Relaxed structures: I41/amd Sn(101) on I41md NbAs(001)

6 cells of Sn(101) on 10 of NbAs(001), with [10-1] along [010]; the film is strained by +3.9% and −1.4% in the plane and −0.7% along its normal. The learned potential PET-MAD placed the film on the substrate, for up to three pairs of terminations. DFT then relaxed up to 6 Å on each side of the interface, with the rest of the substrate held and the rest of the film rigid, and the same atoms of each slab alone.

The interface (As40Nb40Sn60), relaxed in r2SCAN+rVV10:
140
Lattice="6.9071 0 0 0 17.2677 0 0 0 38.4" pbc="T T F"
As 1.724 1.72 7.498
As 5.178 1.72 7.498
As 1.724 5.173 7.498
As 5.178 5.173 7.498
As 1.724 8.627 7.498
As 5.178 8.627 7.498
As 1.724 12.081 7.498
As 5.178 12.081 7.498
As 1.724 15.534 7.498
As 5.178 15.534 7.498
Nb 0 3.447 8.423
Nb 3.454 3.447 8.423
Nb 0 6.901 8.423
Nb 3.454 6.901 8.423
Nb 0 10.354 8.423
Nb 3.454 10.354 8.423
Nb 0 13.808 8.423
Nb 3.454 13.808 8.423
Nb 0 17.261 8.423
Nb 3.454 17.261 8.423
As 0.001 1.72 10.422
As 3.454 1.72 10.422
As 0.001 5.173 10.422
As 3.454 5.173 10.422
As 0.001 8.627 10.422
As 3.454 8.627 10.422
As 0.001 12.081 10.422
As 3.454 12.081 10.422
As 0.001 15.534 10.422
As 3.454 15.534 10.422
Nb 1.728 3.448 11.395
Nb 5.182 3.448 11.395
Nb 1.728 6.902 11.395
Nb 5.182 6.902 11.395
Nb 1.728 10.355 11.395
Nb 5.182 10.355 11.395
Nb 1.728 13.809 11.395
Nb 5.182 13.809 11.395
Nb 1.728 17.263 11.395
Nb 5.182 17.263 11.395
As 0.001 3.443 13.342
As 3.455 3.445 13.341
As 0.002 6.907 13.342
As 3.454 6.908 13.342
As 0.002 10.375 13.354
As 3.454 10.373 13.358
As 0.002 13.809 13.369
As 3.455 13.809 13.369
As 0 17.245 13.357
As 3.456 17.243 13.354
Nb 1.732 1.716 14.307
Nb 5.179 1.713 14.317
Nb 1.728 5.177 14.295
Nb 5.182 5.173 14.295
Nb 1.725 8.638 14.319
Nb 5.185 8.635 14.308
Nb 1.73 12.099 14.361
Nb 5.18 12.103 14.354
Nb 1.727 15.515 14.353
Nb 5.183 15.519 14.359
As 1.744 0.021 16.265
As 5.163 0.016 16.292
As 1.725 3.461 16.25
As 5.183 3.467 16.256
As 1.729 6.882 16.256
As 5.179 6.889 16.251
As 1.71 10.335 16.295
As 5.198 10.331 16.268
As 1.727 13.805 16.375
As 5.181 13.816 16.375
Nb 0.001 5.172 17.13
Nb 3.454 5.177 17.13
Nb 0.002 1.764 17.211
Nb 3.449 1.774 17.194
Nb 3.455 8.585 17.212
Nb 6.903 8.575 17.195
Nb 3.467 11.997 17.213
Nb 0.013 15.624 17.213
Nb 6.893 12.014 17.36
Nb 3.439 15.607 17.357
Sn 1.768 0.838 19.343
Sn 5.221 9.504 19.346
Sn 5.148 0.988 19.439
Sn 1.693 9.353 19.445
Sn 0.242 3.672 19.611
Sn 3.198 3.677 19.566
Sn 3.695 6.671 19.612
Sn 6.652 6.666 19.567
Sn 1.896 12.308 19.613
Sn 5.347 15.296 19.61
Sn 5.017 12.433 19.66
Sn 1.567 15.172 19.654
Sn 5.155 3.796 21.81
Sn 1.703 6.544 21.813
Sn 1.472 0.949 22.282
Sn 4.926 9.39 22.285
Sn 5.451 0.963 22.523
Sn 1.999 9.377 22.529
Sn 1.406 12.346 22.466
Sn 4.859 15.26 22.465
Sn 5.397 12.296 22.604
Sn 1.943 15.311 22.6
Sn 2.206 3.811 23.018
Sn 5.66 6.526 23.019
Sn 3.277 0.851 24.888
Sn 6.73 3.729 24.888
Sn 3.277 6.607 24.888
Sn 6.73 9.485 24.888
Sn 3.277 12.363 24.888
Sn 6.73 15.241 24.888
Sn 0.32 0.851 25.715
Sn 3.774 3.729 25.715
Sn 0.32 6.607 25.715
Sn 3.774 9.485 25.715
Sn 0.32 12.363 25.715
Sn 3.774 15.241 25.715
Sn 4.887 0.854 27.707
Sn 1.433 3.732 27.707
Sn 4.887 6.61 27.707
Sn 1.433 9.488 27.707
Sn 4.887 12.366 27.707
Sn 1.433 15.244 27.707
Sn 1.911 0.855 28.488
Sn 5.364 3.733 28.488
Sn 1.911 6.61 28.488
Sn 5.364 9.488 28.488
Sn 1.911 12.366 28.488
Sn 5.364 15.244 28.488
Sn 6.379 0.856 30.401
Sn 2.925 3.734 30.401
Sn 6.379 6.612 30.401
Sn 2.925 9.49 30.401
Sn 6.379 12.368 30.401
Sn 2.925 15.246 30.401
Sn 3.513 0.856 31.075
Sn 0.059 3.734 31.075
Sn 3.513 6.612 31.075
Sn 0.059 9.49 31.075
Sn 3.513 12.368 31.075
Sn 0.059 15.246 31.075

The strained slab of I41/amd Sn(101) alone (Sn60), relaxed in r2SCAN+rVV10:
60
Lattice="6.9071 0 0 0 17.2677 0 0 0 25.6" pbc="T T F"
Sn 3.465 15.235 6.484
Sn 6.763 0.771 7.218
Sn 6.771 6.604 7.234
Sn 6.769 12.436 7.202
Sn 3.339 3.691 7.266
Sn 3.339 9.518 7.267
Sn 3.838 0.725 7.574
Sn 0.422 3.671 7.615
Sn 3.872 6.605 7.63
Sn 0.421 9.538 7.611
Sn 3.846 12.482 7.585
Sn 0.776 15.236 7.796
Sn 4.894 15.238 9.255
Sn 1.642 0.808 9.743
Sn 1.631 12.397 9.736
Sn 5.127 3.662 9.779
Sn 1.639 6.605 9.773
Sn 5.132 9.546 9.779
Sn 5.537 0.729 10.297
Sn 2.099 3.698 10.282
Sn 5.515 6.604 10.282
Sn 2.104 9.511 10.281
Sn 5.532 12.48 10.301
Sn 2.137 15.235 10.549
Sn 3.299 0.85 12.486
Sn 6.753 3.728 12.486
Sn 3.299 6.606 12.486
Sn 6.753 9.483 12.486
Sn 3.299 12.361 12.486
Sn 6.753 15.239 12.486
Sn 0.343 0.85 13.313
Sn 3.796 3.728 13.313
Sn 0.343 6.606 13.313
Sn 3.796 9.483 13.313
Sn 0.343 12.361 13.313
Sn 3.796 15.239 13.313
Sn 4.909 0.853 15.305
Sn 1.456 3.731 15.305
Sn 4.909 6.609 15.305
Sn 1.456 9.487 15.305
Sn 4.909 12.365 15.305
Sn 1.456 15.243 15.305
Sn 1.933 0.853 16.085
Sn 5.387 3.731 16.085
Sn 1.933 6.609 16.085
Sn 5.387 9.487 16.085
Sn 1.933 12.365 16.085
Sn 5.387 15.243 16.085
Sn 6.401 0.855 17.998
Sn 2.948 3.733 17.998
Sn 6.401 6.611 17.998
Sn 2.948 9.489 17.998
Sn 6.401 12.367 17.998
Sn 2.948 15.245 17.998
Sn 3.535 0.855 18.672
Sn 0.082 3.733 18.672
Sn 3.535 6.611 18.672
Sn 0.082 9.489 18.672
Sn 3.535 12.367 18.672
Sn 0.082 15.245 18.672
